Relaxed surfaces of TlCs3I4 (R-3m)

Miller indices refer to the conventional cell with roughly a = 5.3 Å, c = 51.1 Å. A slab's termination, or an adsorbate's site, needn't be the most stable one. Unless it was free, the lattice is the bulk crystal's, which may come from another functional.

A (01-18) slab (9 Cs, 12 I and 3 Tl atoms), relaxed in r2SCAN+rVV10:
24
Lattice="5.2964 0 0 0 21.1725 0 0 0 24.2865" pbc="T T F"
Cs 2.648 2.599 8.231
I 0 5.368 8.163
Cs 2.648 8.118 8.3
I 0 21.016 8.319
Cs 2.648 18.249 8.405
I 0 15.493 8.57
I 0 10.795 8.672
Tl 2.648 13.134 8.794
Cs 0 5.461 11.971
I 2.648 2.731 12.054
I 2.648 8.206 12.129
Tl 0 10.573 12.143
Cs 0 21.159 12.143
I 2.648 12.94 12.157
I 2.648 18.415 12.232
Cs 0 15.685 12.316
Tl 2.648 8.012 15.493
I 0 10.35 15.615
I 0 5.653 15.717
Cs 2.648 2.897 15.881
I 0 0.13 15.968
Cs 2.648 13.028 15.987
I 0 15.778 16.123
Cs 2.648 18.547 16.056

A (0 1 -1 11) slab (24 Cs, 32 I and 8 Tl atoms), relaxed in r2SCAN+rVV10:
64
Lattice="10.5929 0 0 2.6482 24.1148 0 0 0 29.5286" pbc="T T F"
Tl 10.582 0.157 8.532
I 2.401 2.286 8.653
I 8.183 2.296 8.669
Cs 5.289 4.861 8.863
Cs 10.596 5.139 8.956
I 7.865 7.749 9.209
I 2.725 7.755 9.258
Cs 10.583 10.447 9.556
Cs 5.305 10.508 9.581
I 2.627 13.236 9.87
I 7.966 13.197 10.16
Cs 5.29 15.876 10.58
Cs 10.601 15.899 10.593
I 2.661 18.48 11.389
I 7.934 18.469 11.352
Tl 5.37 20.75 11.85
Tl 10.518 20.744 11.842
I 2.641 23.197 11.768
I 7.955 23.033 12.179
Cs 2.705 1.728 12.351
Cs 7.891 1.738 12.369
I 5.292 4.509 12.66
I 10.598 4.463 12.721
Cs 2.647 7.224 13.038
Cs 7.946 7.225 12.998
I 10.591 9.972 13.328
I 5.297 9.978 13.353
Cs 2.644 12.692 13.635
Cs 7.949 12.641 13.929
I 5.298 15.364 14.384
I 10.591 15.371 14.395
Tl 2.653 17.72 14.758
Tl 7.939 17.714 14.771
I 5.295 20.07 15.145
I 10.594 20.063 15.134
Cs 2.644 22.792 15.6
Cs 7.949 22.742 15.894
I 2.647 1.34 16.175
I 7.946 1.347 16.201
Cs 5.298 4.095 16.49
Cs 10.592 4.093 16.531
I 7.939 6.855 16.807
I 2.653 6.809 16.868
Cs 5.24 9.591 17.177
Cs 10.647 9.58 17.16
I 2.638 12.401 17.349
Tl 5.223 14.684 17.679
Tl 10.668 14.69 17.687
I 7.952 12.236 17.761
I 7.932 16.953 18.14
I 2.659 16.964 18.177
Cs 10.585 19.534 18.936
Cs 5.302 19.558 18.949
I 2.626 22.236 19.369
I 7.966 22.198 19.659
Cs 2.64 0.81 19.948
Cs 7.954 0.871 19.973
I 5.22 3.563 20.27
I 10.673 3.57 20.32
Cs 7.942 6.179 20.573
Cs 2.655 6.458 20.665
I 5.544 9.033 20.876
I 10.355 9.023 20.859
Tl 7.955 11.162 20.997

A (01-15) slab (18 Cs, 24 I and 6 Tl atoms), relaxed in r2SCAN+rVV10:
48
Lattice="10.5929 0 0 2.6482 18.8972 0 0 0 28.9643" pbc="T T F"
Tl 2.641 18.645 8.722
I 10.788 16.632 9.066
I 5.109 16.651 9.088
Cs 2.66 13.829 9.248
Cs 7.94 14.098 9.163
I 5.374 11.238 9.613
I 10.52 11.258 9.62
Cs 7.96 8.538 10.213
Cs 2.636 8.59 10.183
I 10.61 5.832 10.733
I 5.279 5.898 10.735
Cs 2.702 3.173 11.277
Cs 7.888 3.194 11.295
I 5.301 0.494 11.935
I 10.584 0.543 11.909
Tl 5.35 17.092 12.503
Tl 10.535 17.092 12.505
I 2.653 14.791 12.919
I 7.938 14.78 12.878
Cs 5.299 12.078 13.344
Cs 10.589 12.088 13.333
I 2.64 9.378 13.922
I 7.952 9.376 13.948
Cs 5.296 6.665 14.482
Cs 10.593 6.665 14.482
I 2.641 3.954 15.016
I 7.953 3.952 15.042
Cs 10.597 1.242 15.632
Cs 5.294 1.252 15.62
I 10.588 17.436 16.045
I 5.304 17.447 16.086
Tl 2.706 15.136 16.459
Tl 7.891 15.136 16.462
I 5.292 12.836 17.03
I 10.602 12.787 17.055
Cs 2.705 10.136 17.669
Cs 7.891 10.157 17.687
I 5.314 7.432 18.229
I 10.576 7.499 18.231
Cs 7.957 4.74 18.781
Cs 2.633 4.792 18.752
I 10.666 2.072 19.345
I 5.219 2.093 19.352
Cs 10.581 18.399 19.716
Cs 5.301 18.13 19.802
I 2.453 15.595 19.898
I 8.132 15.576 19.877
Tl 10.601 13.583 20.242

A (0001) slab (6 Cs, 8 I and 2 Tl atoms), relaxed in r2SCAN+rVV10:
16
Lattice="5.2964 0 0 0 9.1737 0 0 0 33.6618" pbc="T T F"
Tl 0 9.021 8.378
I 2.648 1.276 9.896
I 0 6.36 10.047
Cs 0 3.109 12.095
Cs 2.648 7.625 12.384
I 0 0.074 14.549
I 2.648 4.522 14.519
Cs 2.648 1.529 16.831
Cs 0 6.116 16.831
I 0 2.984 19.113
I 2.648 7.709 19.143
Cs 2.648 4.607 21.277
Cs 0 9.123 21.566
I 0 5.872 23.615
I 2.648 1.782 23.765
Tl 0 3.211 25.284

A (11-20) slab (12 Cs, 16 I and 4 Tl atoms), relaxed in r2SCAN+rVV10:
32
Lattice="9.1737 0 0 3.0579 17.2818 0 0 0 24.3247" pbc="T T F"
Cs 3.029 4.01 8.121
Cs 6.116 8.641 8.096
Cs 9.203 13.271 8.121
I 9.204 6.38 8.168
I 3.028 10.901 8.168
I 6.161 1.815 8.37
I 6.071 15.467 8.37
Tl 0 0 8.625
Tl 4.587 0 10.715
I 4.585 6.376 10.679
I 7.647 10.906 10.679
I 1.543 1.878 10.836
Cs 7.691 4.19 10.824
Cs 1.529 8.641 10.804
Cs 4.54 13.092 10.824
I 10.688 15.404 10.836
I 6.13 1.878 13.489
Cs 3.104 4.19 13.5
Cs 6.116 8.641 13.52
Cs 9.127 13.092 13.5
I 6.101 15.404 13.489
Tl 0 0 13.609
I 9.172 6.376 13.646
I 3.06 10.906 13.646
Tl 4.587 0 15.699
I 1.574 1.815 15.955
I 10.658 15.467 15.955
Cs 7.616 4.01 16.203
I 4.617 6.38 16.157
Cs 1.529 8.641 16.229
I 7.614 10.901 16.157
Cs 4.616 13.271 16.203

A (11-23) slab (24 Cs, 32 I and 8 Tl atoms), relaxed in r2SCAN+rVV10:
64
Lattice="17.5502 0 0 1.5984 18.2777 0 0 0 26.8507" pbc="T T F"
Tl 17.571 0.392 8.586
I 2.839 12.491 8.641
I 1.996 2.926 8.8
Cs 4.514 5.817 8.805
Cs 5.385 15.135 8.794
I 7.109 8.513 9.069
I 8.039 17.781 9.19
Cs 9.53 11.403 9.398
Cs 8.926 2.299 9.547
I 11.284 5.22 9.834
I 12.048 14.16 9.932
Cs 13.89 7.907 10.149
Cs 14.639 16.809 10.327
I 15.305 1.619 10.478
I 16.24 10.748 10.71
Tl 18.227 13.496 10.784
Tl 17.505 4.469 11.031
I 2.765 16.781 11.018
Cs 4.465 10.246 11.137
I 1.989 7.213 11.157
Cs 3.942 1.123 11.465
I 7.028 13.17 11.593
I 6.331 4.059 11.665
Cs 8.763 6.955 12.074
Cs 9.597 15.986 12.154
I 11.308 9.771 12.284
I 10.592 0.517 12.45
Cs 12.909 3.521 12.753
Cs 13.803 12.596 12.894
I 15.422 6.375 13.26
Tl 17.636 9.195 13.312
I 16.262 15.463 13.395
Tl 16.665 0.083 13.538
I 2.087 12.093 13.455
I 1.329 2.904 13.59
Cs 4.546 14.96 13.957
Cs 3.843 5.758 14.098
I 6.159 8.762 14.4
I 7.041 17.785 14.566
Cs 8.753 11.571 14.697
Cs 7.988 2.324 14.777
I 10.42 5.22 15.186
I 11.321 14.387 15.257
Cs 12.809 8.156 15.385
I 14.762 2.066 15.694
Cs 13.885 17.31 15.714
Tl 16.797 4.809 15.82
I 15.585 10.775 15.833
Tl 17.672 14.06 16.066
I 2.11 16.809 16.141
I 1.446 7.659 16.372
Cs 3.711 10.747 16.524
Cs 2.861 1.372 16.702
I 6.301 13.396 16.919
I 5.467 4.058 17.017
Cs 7.825 6.979 17.304
Cs 8.82 16.153 17.453
I 10.31 9.775 17.661
I 9.642 0.766 17.782
Cs 12.237 3.462 18.046
I 14.755 6.353 18.051
Cs 12.964 12.421 18.057
I 15.51 15.066 18.21
Tl 16.73 8.887 18.264
